Relaxed structures: Rh(111) on Ga2O3(100) (β-gallia structure)

The metal film is strained to fit the substrate, and the learned potential PET-MAD placed it. DFT then relaxed the substrate's upper half and the film's two nearest planes, with the rest of the film rigid.

The substrate's slab alone (48 Ga and 72 O atoms), relaxed in r2SCAN+rVV10:
120
Lattice="-9.0968 0 0 -3.0323 -11.5884 0 0 0 30.025" pbc="T T F"
O -9.095 -8.475 5.521
O -6.063 -8.475 5.521
O -3.031 -8.475 5.521
O -9.098 -5.966 5.5
O -6.066 -5.966 5.5
O -3.034 -5.966 5.5
O -9.095 -2.681 5.521
O -6.063 -2.681 5.521
O -3.031 -2.681 5.521
O -9.098 -0.172 5.5
O -6.066 -0.172 5.5
O -3.034 -0.172 5.5
Ga -10.614 -7.218 5.765
Ga -7.582 -7.218 5.765
Ga -4.549 -7.218 5.765
Ga -7.582 -1.424 5.765
Ga -4.549 -1.424 5.765
Ga -1.517 -1.424 5.765
Ga -9.096 -10.123 6.404
Ga -6.063 -10.123 6.404
Ga -3.031 -10.123 6.404
Ga -9.096 -4.329 6.404
Ga -6.063 -4.329 6.404
Ga -3.031 -4.329 6.404
O -10.612 -10.132 7.475
O -7.58 -10.132 7.475
O -4.548 -10.132 7.475
O -7.58 -4.338 7.475
O -4.548 -4.338 7.475
O -1.515 -4.338 7.475
O -10.612 -7.186 7.658
O -7.58 -7.186 7.658
O -4.548 -7.186 7.658
O -7.58 -1.391 7.658
O -4.548 -1.391 7.658
O -1.515 -1.391 7.658
Ga -9.096 -7.222 8.669
Ga -6.064 -7.222 8.669
Ga -3.031 -7.222 8.669
Ga -9.096 -1.428 8.669
Ga -6.064 -1.428 8.669
Ga -3.031 -1.428 8.669
Ga -10.613 -10.033 9.451
Ga -7.581 -10.033 9.451
Ga -4.548 -10.033 9.451
O -9.097 -8.825 9.529
O -6.064 -8.825 9.529
O -3.032 -8.825 9.529
Ga -7.581 -4.239 9.451
Ga -4.548 -4.239 9.451
Ga -1.516 -4.239 9.451
O -9.097 -3.031 9.529
O -6.064 -3.031 9.529
O -3.032 -3.031 9.529
O -9.097 -11.43 9.618
O -6.064 -11.43 9.618
O -3.032 -11.43 9.618
O -9.097 -5.636 9.618
O -6.064 -5.636 9.618
O -3.032 -5.636 9.618
O -10.614 -10.258 11.445
O -7.582 -10.258 11.445
O -4.55 -10.258 11.445
O -7.582 -4.464 11.445
O -4.55 -4.464 11.445
O -1.517 -4.464 11.445
O -10.615 -7.041 11.51
O -7.583 -7.041 11.51
O -4.55 -7.041 11.51
O -7.582 -1.247 11.51
O -4.55 -1.247 11.51
O -1.518 -1.247 11.51
Ga -9.099 -5.84 11.637
Ga -6.066 -5.84 11.637
Ga -3.034 -5.84 11.637
Ga -9.099 -0.046 11.637
Ga -6.066 -0.046 11.637
Ga -3.034 -0.046 11.637
Ga -10.614 -8.65 12.362
Ga -7.582 -8.65 12.362
Ga -4.55 -8.65 12.362
Ga -7.582 -2.856 12.362
Ga -4.55 -2.856 12.362
Ga -1.517 -2.856 12.362
O -9.098 -8.686 13.379
O -6.066 -8.686 13.379
O -3.034 -8.686 13.379
O -9.098 -2.892 13.379
O -6.066 -2.892 13.379
O -3.034 -2.892 13.379
O -9.1 -11.544 13.585
O -6.067 -11.544 13.585
O -3.035 -11.544 13.585
O -9.1 -5.75 13.585
O -6.067 -5.75 13.585
O -3.035 -5.75 13.585
Ga -10.616 -11.556 14.648
Ga -7.584 -11.556 14.648
Ga -4.551 -11.556 14.648
Ga -7.584 -5.762 14.648
Ga -4.551 -5.762 14.648
Ga -1.519 -5.762 14.648
Ga -9.099 -8.667 15.269
Ga -6.067 -8.667 15.269
Ga -3.035 -8.667 15.269
Ga -9.099 -2.872 15.269
Ga -6.067 -2.872 15.269
Ga -3.035 -2.872 15.269
O -10.615 -9.917 15.533
O -7.583 -9.917 15.533
O -4.551 -9.917 15.533
O -10.615 -7.411 15.514
O -7.583 -7.411 15.514
O -4.551 -7.411 15.514
O -7.583 -4.123 15.533
O -4.551 -4.123 15.533
O -1.519 -4.123 15.533
O -7.583 -1.617 15.514
O -4.551 -1.617 15.514
O -1.519 -1.617 15.514

The strained film alone (72 Rh atoms), relaxed in r2SCAN+rVV10:
72
Lattice="-9.0968 0 0 -3.0323 -11.5884 0 0 0 30.025" pbc="T T F"
Rh -11.699 -10.491 17.837
Rh -7.151 -10.491 17.837
Rh -9.341 -9.203 17.837
Rh -4.792 -9.203 17.837
Rh -6.982 -7.916 17.837
Rh -2.434 -7.916 17.837
Rh -9.172 -6.628 17.837
Rh -4.624 -6.628 17.837
Rh -6.814 -5.341 17.837
Rh -2.265 -5.341 17.837
Rh -9.004 -4.053 17.837
Rh -4.455 -4.053 17.837
Rh -6.645 -2.765 17.837
Rh -2.097 -2.765 17.837
Rh -8.835 -1.478 17.837
Rh -4.287 -1.478 17.837
Rh -6.477 -0.19 17.837
Rh -1.929 -0.19 17.837
Rh -8.659 -10.536 20.042
Rh -4.111 -10.536 20.042
Rh -10.849 -9.249 20.042
Rh -6.301 -9.249 20.042
Rh -8.491 -7.961 20.042
Rh -3.942 -7.961 20.042
Rh -10.681 -6.673 20.042
Rh -6.132 -6.673 20.042
Rh -8.322 -5.386 20.042
Rh -3.774 -5.386 20.042
Rh -5.964 -4.098 20.042
Rh -1.415 -4.098 20.042
Rh -8.154 -2.811 20.042
Rh -3.605 -2.811 20.042
Rh -5.795 -1.523 20.042
Rh -1.247 -1.523 20.042
Rh -7.985 -0.235 20.042
Rh -3.437 -0.235 20.042
Rh -10.166 -10.577 22.234
Rh -5.617 -10.577 22.234
Rh -7.807 -9.29 22.234
Rh -3.259 -9.29 22.234
Rh -9.997 -8.002 22.234
Rh -5.449 -8.002 22.234
Rh -7.639 -6.715 22.234
Rh -3.091 -6.715 22.234
Rh -9.829 -5.427 22.234
Rh -5.281 -5.427 22.234
Rh -7.471 -4.139 22.234
Rh -2.922 -4.139 22.234
Rh -9.66 -2.852 22.234
Rh -5.112 -2.852 22.234
Rh -7.302 -1.564 22.234
Rh -2.754 -1.564 22.234
Rh -4.944 -0.277 22.234
Rh -0.395 -0.277 22.234
Rh -11.682 -10.577 24.421
Rh -7.134 -10.577 24.421
Rh -9.324 -9.29 24.421
Rh -4.775 -9.29 24.421
Rh -6.965 -8.002 24.421
Rh -2.417 -8.002 24.421
Rh -9.155 -6.715 24.421
Rh -4.607 -6.715 24.421
Rh -6.797 -5.427 24.421
Rh -2.248 -5.427 24.421
Rh -8.987 -4.139 24.421
Rh -4.438 -4.139 24.421
Rh -6.628 -2.852 24.421
Rh -2.08 -2.852 24.421
Rh -8.818 -1.564 24.421
Rh -4.27 -1.564 24.421
Rh -6.46 -0.277 24.421
Rh -1.911 -0.277 24.421
